Relaxed crystal structures

CdGa2SnSb4 (I-4), relaxed in r2SCAN+rVV10:
{"group": "I-4", "cell": {"a": 6.316, "c": 12.539}, "sites": [["Ga", "2a", 0, 0, 0], ["Ga", "2c", 0, 0.5, 0.25], ["Cd", "2d", 0, 0.5, 0.75], ["Sn", "2b", 0, 0, 0.5], ["Sb", "8g", 0.2291, 0.2475, 0.1277]]}

CdGa2GeSb4 (I-4), relaxed in r2SCAN+rVV10:
{"group": "I-4", "cell": {"a": 6.211, "c": 12.361}, "sites": [["Ga", "2a", 0, 0, 0], ["Ga", "2c", 0, 0.5, 0.25], ["Cd", "2d", 0, 0.5, 0.75], ["Ge", "2b", 0, 0, 0.5], ["Sb", "8g", 0.2418, 0.2591, 0.1235]]}

CdAl2SnSb4 (I-4), relaxed in r2SCAN+rVV10:
{"group": "I-4", "cell": {"a": 6.328, "c": 12.616}, "sites": [["Al", "2a", 0, 0, 0], ["Al", "2c", 0, 0.5, 0.25], ["Cd", "2d", 0, 0.5, 0.75], ["Sn", "2b", 0, 0, 0.5], ["Sb", "8g", 0.2311, 0.2481, 0.1273]]}

LiCdAl3Sb4 (P-42m), relaxed in r2SCAN+rVV10:
{"group": "P-42m", "cell": {"a": 6.296, "c": 6.243}, "sites": [["Cd", "1a", 0, 0, 0], ["Li", "1c", 0, 0, 0.5], ["Al", "1d", 0.5, 0.5, 0], ["Al", "2f", 0.5, 0, 0.5], ["Sb", "4n", 0.2587, 0.2587, 0.254]]}

Li2MgCdBi2 (P-4m2), relaxed in r2SCAN+rVV10:
{"group": "P-4m2", "cell": {"a": 4.799, "c": 6.775}, "sites": [["Cd", "1a", 0, 0, 0], ["Mg", "1c", 0.5, 0.5, 0.5], ["Li", "1b", 0.5, 0.5, 0], ["Li", "1d", 0, 0, 0.5], ["Bi", "2g", 0, 0.5, 0.2551]]}

NaLi3Mg2Cd2Bi4 (P-42m), relaxed in r2SCAN+rVV10:
{"group": "P-42m", "cell": {"a": 6.853, "c": 6.85}, "sites": [["Mg", "1a", 0, 0, 0], ["Mg", "1d", 0.5, 0.5, 0], ["Cd", "2f", 0.5, 0, 0.5], ["Na", "1c", 0, 0, 0.5], ["Li", "1b", 0.5, 0.5, 0.5], ["Li", "2e", 0.5, 0, 0], ["Bi", "4n", 0.2548, 0.2548, 0.2408]]}

Li3Mg2CdBi3 (Imm2), relaxed in r2SCAN+rVV10:
{"group": "Imm2", "cell": {"a": 4.787, "b": 14.371, "c": 6.773}, "sites": [["Cd", "2a", 0, 0, 0], ["Mg", "4d", 0, 0.3319, 0.0017], ["Li", "2a", 0, 0, 0.4929], ["Li", "4d", 0, 0.3396, 0.5051], ["Bi", "2b", 0, 0.5, 0.2429], ["Bi", "4d", 0, 0.1687, 0.2551]]}

Li2CdZnBi2 (P-4m2), relaxed in r2SCAN+rVV10:
{"group": "P-4m2", "cell": {"a": 4.704, "c": 6.66}, "sites": [["Cd", "1a", 0, 0, 0], ["Zn", "1c", 0.5, 0.5, 0.5], ["Li", "1b", 0.5, 0.5, 0], ["Li", "1d", 0, 0, 0.5], ["Bi", "2g", 0, 0.5, 0.2652]]}

NaLi7Mg4Cd4Bi8 (I-4m2), relaxed in r2SCAN+rVV10:
{"group": "I-4m2", "cell": {"a": 9.655, "c": 13.619}, "sites": [["Na", "2a", 0, 0, 0], ["Li", "2b", 0, 0, 0.5], ["Li", "4f", 0, 0.5, -0.0019], ["Li", "8h", 0.2498, 0.7498, 0.25], ["Mg", "8g", 0.2513, 0.2513, 0], ["Cd", "4e", 0, 0, 0.249], ["Cd", "2c", 0, 0.5, 0.25], ["Cd", "2d", 0, 0.5, 0.75], ["Bi", "8i", 0.2555, 0, 0.8756], ["Bi", "8i", 0.2493, 0, 0.3768]]}

NaLi7Mg4Cd4Bi8 (Cm), relaxed in r2SCAN+rVV10:
{"group": "Im", "cell": {"a": 9.639, "b": 9.678, "c": 13.583, "beta": 90.62}, "sites": [["Na", "2a", 0.2285, 0, 0.1074], ["Li", "2a", -0.003, 0, 0.5], ["Li", "2a", 0.52, 0, 0.9942], ["Li", "2a", 0.4957, 0, 0.5033], ["Li", "4b", 0.2513, 0.261, 0.26], ["Li", "4b", 0.7526, 0.2578, 0.2441], ["Cd", "4b", 0.2448, 0.2589, 0.9906], ["Cd", "4b", 0.7555, 0.2469, 0.0033], ["Mg", "2a", 0.9884, 0, 0.2501], ["Mg", "2a", 0.0051, 0, 0.7562], ["Mg", "2a", 0.4978, 0, 0.2504], ["Mg", "2a", 0.5139, 0, 0.7532], ["Bi", "2a", 0.2613, 0, 0.8712], ["Bi", "2a", 0.7633, 0, 0.879], ["Bi", "2a", 0.2455, 0, 0.3724], ["Bi", "2a", 0.7449, 0, 0.3666], ["Bi", "4b", 0.0062, 0.2518, 0.1288], ["Bi", "4b", -0.0046, 0.2495, 0.626]]}
